Relaxed crystal structures

Sr10Mg5WMo4O30 (P-1), relaxed in r2SCAN:
{"group": "P-1", "cell": {"a": 5.561, "b": 5.596, "c": 23, "alpha": 89.49, "beta": 83.06, "gamma": 60.21}, "sites": [["Sr", "2i", 0.1002, 0.95, 0.8501], ["Sr", "2i", 0.1004, 0.4498, 0.3493], ["Sr", "2i", 0.3002, 0.35, 0.05], ["Sr", "2i", 0.2994, 0.8501, 0.5506], ["Sr", "2i", 0.5001, 0.7499, 0.2499], ["Mg", "1a", 0, 0, 0], ["Mg", "2i", 0.2, 0.3999, 0.1998], ["Mg", "2i", 0.4004, 0.7999, 0.4002], ["W", "1g", 0, 0.5, 0.5], ["Mo", "2i", 0.1999, 0.9002, 0.7001], ["Mo", "2i", 0.4, 0.3, 0.9001], ["O", "2i", -0.0087, 0.7625, 0.2516], ["O", "2i", 0.0352, 0.2223, 0.2585], ["O", "2i", 0.0619, 0.9335, 0.3548], ["O", "2i", 0.1387, 0.4667, 0.845], ["O", "2i", 0.1644, 0.1779, 0.9413], ["O", "2i", 0.209, 0.6373, 0.9483], ["O", "2i", 0.1931, 0.1624, 0.4517], ["O", "2i", 0.236, 0.6231, 0.459], ["O", "2i", 0.2598, 0.3341, 0.5555], ["O", "2i", 0.3387, 0.8667, 0.0449], ["O", "2i", 0.3645, 0.5779, 0.1412], ["O", "2i", 0.409, 0.0373, 0.1481], ["O", "2i", 0.3913, 0.563, 0.6519], ["O", "2i", 0.4349, 0.0229, 0.6589], ["O", "2i", 0.4615, 0.7335, 0.7551]]}

SrSiB2O6 (P212121), relaxed in r2SCAN:
{"group": "P2_12_12_1", "cell": {"a": 8.018, "b": 11.741, "c": 4.676}, "sites": [["Sr", "4a", 0.8316, 0.1242, 0.1658], ["Si", "4a", 0.274, 0.8442, 0.9475], ["B", "4a", 0.0406, 0.9726, 0.6598], ["B", "4a", -0.0396, 0.8743, 0.163], ["O", "4a", 0.436, 0.9009, 0.1038], ["O", "4a", 0.8246, 0.7849, 0.1513], ["O", "4a", -0.0701, 0.9352, 0.4263], ["O", "4a", 0.2019, 0.9174, 0.6835], ["O", "4a", 0.1202, 0.8192, 0.1635], ["O", "4a", 0.9381, 0.9548, 0.9208]]}

SrLaAlTiO6 (R3), relaxed in r2SCAN:
{"group": "R3", "cell": {"a": 5.444, "c": 13.291}, "sites": [["Al", "3a", 0, 0, 0], ["Ti", "3a", 0, 0, 0.4995], ["La", "3a", 0, 0, 0.2495], ["Sr", "3a", 0, 0, 0.75], ["O", "9b", 0.5381, 0.0042, 0.2513], ["O", "9b", 0.4715, -0.0042, 0.7493]]}

SrYAlTiO6 (Pc), relaxed in r2SCAN:
{"group": "Pn", "cell": {"a": 5.352, "b": 5.428, "c": 7.574, "beta": 89.97}, "sites": [["Y", "2a", 0.993, 0.8005, 0.25], ["Sr", "2a", 0.008, 0.7314, 0.7511], ["Al", "2a", 0.0044, 0.2548, 0.0005], ["Ti", "2a", 0.5052, 0.7431, 0.0005], ["O", "2a", 0.0536, 0.2291, 0.2487], ["O", "2a", 0.9172, 0.2605, 0.7551], ["O", "2a", 0.7408, 0.0208, 0.0318], ["O", "2a", 0.2957, 0.4548, 0.958], ["O", "2a", 0.7345, 0.0167, 0.4721], ["O", "2a", 0.3022, 0.4608, 0.5447]]}

SrYAlTiO6 (P21), relaxed in r2SCAN:
{"group": "P2_1", "cell": {"a": 5.348, "b": 5.403, "c": 7.623, "beta": 89.88}, "sites": [["Y", "2a", 0.7426, 0.05, 0.0004], ["Sr", "2a", 0.7538, 0.9817, 0.5006], ["Al", "2a", 0.7533, 0.5055, 0.7548], ["Ti", "2a", 0.2406, 0.0041, 0.748], ["O", "2a", 0.8286, 0.4808, 0.9974], ["O", "2a", 0.706, 0.5063, 0.5037], ["O", "2a", 0.4733, 0.2871, 0.7988], ["O", "2a", 0.4619, 0.2814, 0.2003], ["O", "2a", 0.0358, 0.7123, 0.7335], ["O", "2a", 0.0368, 0.7192, 0.2667]]}

Sr2Y2Al3TaO12 (P1), relaxed in r2SCAN:
{"group": "P1", "cell": {"a": 5.351, "b": 5.353, "c": 7.658, "alpha": 89.71, "beta": 90.1, "gamma": 90.02}, "sites": [["Y", "1a", 0.743, 0.048, 0.005], ["Y", "1a", 0.2284, 0.5292, 0.0101], ["Sr", "1a", 0.7462, 0.9973, 0.4672], ["Sr", "1a", 0.2361, 0.4993, 0.469], ["Al", "1a", 0.7427, 0.5098, 0.737], ["Al", "1a", 0.2385, 0.0098, 0.2314], ["Al", "1a", 0.7421, 0.5133, 0.2349], ["Ta", "1a", 0.2405, 0.0074, 0.7353], ["O", "1a", 0.8055, 0.4862, -0.017], ["O", "1a", 0.1775, 0.999, -0.0109], ["O", "1a", 0.7023, 0.5148, 0.4873], ["O", "1a", 0.2796, 0.0093, 0.4803], ["O", "1a", 0.4493, 0.3087, 0.7788], ["O", "1a", 0.5008, 0.7725, 0.1921], ["O", "1a", 0.4783, 0.2704, 0.1953], ["O", "1a", 0.5467, 0.8046, 0.7777], ["O", "1a", 0.042, 0.7017, 0.7258], ["O", "1a", 0.9822, 0.2482, 0.2427], ["O", "1a", 0.0031, 0.7482, 0.241], ["O", "1a", 0.9393, 0.2114, 0.721]]}

Sr2Y2Al3TaO12 (Pc), relaxed in r2SCAN:
{"group": "Pn", "cell": {"a": 7.602, "b": 7.63, "c": 7.622, "beta": 89.35}, "sites": [["Y", "2a", 0.27, 0.0016, 0.778], ["Y", "2a", 0.2667, -0.0096, 0.2672], ["Sr", "2a", 0.2364, 0.504, 0.7299], ["Sr", "2a", 0.2326, 0.4962, 0.2393], ["Ta", "2a", -0.0073, 0.7475, -0.002], ["Al", "2a", 0.4973, 0.7508, -0.0062], ["Al", "2a", -0.0003, 0.7512, 0.4967], ["Al", "2a", 0.4934, 0.7562, 0.5005], ["O", "2a", 0.5221, 0.0009, 0.9477], ["O", "2a", 0.9496, 0.0012, 0.0243], ["O", "2a", 0.4752, 0.4997, 0.0219], ["O", "2a", 0.0194, 0.4948, 0.9756], ["O", "2a", 0.2484, 0.7946, 0.0283], ["O", "2a", 0.7455, 0.8021, 0.5283], ["O", "2a", 0.5273, 0.8015, 0.246], ["O", "2a", 0.0292, 0.7951, 0.7437], ["O", "2a", 0.7416, 0.7338, 0.9609], ["O", "2a", 0.2455, 0.7358, 0.4566], ["O", "2a", 0.4575, 0.7363, 0.7459], ["O", "2a", 0.9602, 0.7328, 0.2495]]}

SrSiB2O6 (P212121), relaxed in r2SCAN:
{"group": "P2_12_12_1", "cell": {"a": 7.513, "b": 11.752, "c": 4.815}, "sites": [["Sr", "4a", 0.8699, 0.1382, 1.0933], ["B", "4a", 0.2885, 0.8353, 0.9419], ["Si", "4a", 0.0564, 0.9725, 0.6369], ["B", "4a", -0.0332, 0.8586, 0.1324], ["O", "4a", 0.4392, 0.8881, 0.1174], ["O", "4a", 0.8448, 0.7671, 0.2016], ["O", "4a", -0.0547, 0.9416, 0.3586], ["O", "4a", 0.2472, 0.9181, 0.7134], ["O", "4a", 0.1427, 0.8128, 0.1211], ["O", "4a", 0.9168, 0.9264, 0.8769]]}

Sr2LuYAl2Ti2O12 (P1), relaxed in r2SCAN:
{"group": "P1", "cell": {"a": 5.323, "b": 5.404, "c": 7.615, "alpha": 89.98, "beta": 89.87, "gamma": 89.84}, "sites": [["Y", "1a", 0.7407, 0.0531, 0.0004], ["Lu", "1a", 0.2593, 0.5597, 0.9997], ["Sr", "1a", 0.754, 0.9781, 0.5006], ["Sr", "1a", 0.246, 0.4804, 0.4996], ["Al", "1a", 0.7537, 0.5058, 0.7561], ["Al", "1a", 0.2454, 0.0069, 0.2444], ["Ti", "1a", 0.2388, 0.005, 0.7489], ["Ti", "1a", 0.7604, 0.5041, 0.251], ["O", "1a", 0.839, 0.4803, 0.9974], ["O", "1a", 0.1691, 0.9756, 0.0027], ["O", "1a", 0.7056, 0.5063, 0.5037], ["O", "1a", 0.2946, 0.0084, 0.4962], ["O", "1a", 0.4673, 0.293, 0.8034], ["O", "1a", 0.5267, 0.7886, 0.1992], ["O", "1a", 0.4557, 0.2875, 0.1957], ["O", "1a", 0.5389, 0.7826, 0.8019], ["O", "1a", 0.0383, 0.7105, 0.7333], ["O", "1a", 0.9587, 0.2084, 0.2672], ["O", "1a", 0.0385, 0.7172, 0.2671], ["O", "1a", 0.9578, 0.2155, 0.7327]]}

SrYAlTiO6 (P21), relaxed in r2SCAN:
{"group": "P2_1", "cell": {"a": 5.423, "b": 5.359, "c": 15.212, "beta": 90.1}, "sites": [["Al", "2a", 0.2511, 0, 0.0013], ["Al", "2a", 0.2589, 0.0054, 0.2403], ["Ti", "2a", 0.7574, 0.4879, 0.2453], ["Ti", "2a", 0.2497, -0.0032, 0.4934], ["Y", "2a", 0.8048, 0.9899, 0.1202], ["Y", "2a", 0.303, 0.5077, 0.1205], ["Sr", "2a", 0.7412, 0.0005, 0.3716], ["Sr", "2a", 0.2434, 0.4955, 0.3718], ["O", "2a", 0.0448, 0.7051, 0.0227], ["O", "2a", 0.4542, 0.2941, 0.9775], ["O", "2a", 0.2275, 0.0845, 0.1186], ["O", "2a", 0.7272, 0.4149, 0.1165], ["O", "2a", 0.0399, 0.7218, 0.2211], ["O", "2a", 0.4634, 0.2857, 0.2527], ["O", "2a", 0.9706, 0.212, 0.2528], ["O", "2a", 0.534, 0.7888, 0.2206], ["O", "2a", 0.2546, 0.9632, 0.368], ["O", "2a", 0.7544, 0.5366, 0.3692], ["O", "2a", 0.0028, 0.7462, 0.5091], ["O", "2a", 0.4981, 0.2508, 0.4911]]}

SrYAlTiO6 (P42/n), relaxed in r2SCAN:
{"group": "P4_2/n", "origin": 2, "cell": {"a": 7.625, "c": 7.553}, "sites": [["Sr", "4e", 0.25, 0.75, 0.7667], ["Y", "2a", 0.25, 0.25, 0.25], ["Y", "2b", 0.25, 0.25, 0.75], ["Al", "4c", 0, 0, 0], ["Ti", "4d", 0, 0, 0.5], ["O", "8g", 0.9648, 0.5352, 0.2537], ["O", "8g", 0.7462, 0.9642, 0.5357], ["O", "8g", 0.7521, 0.022, 0.9692]]}
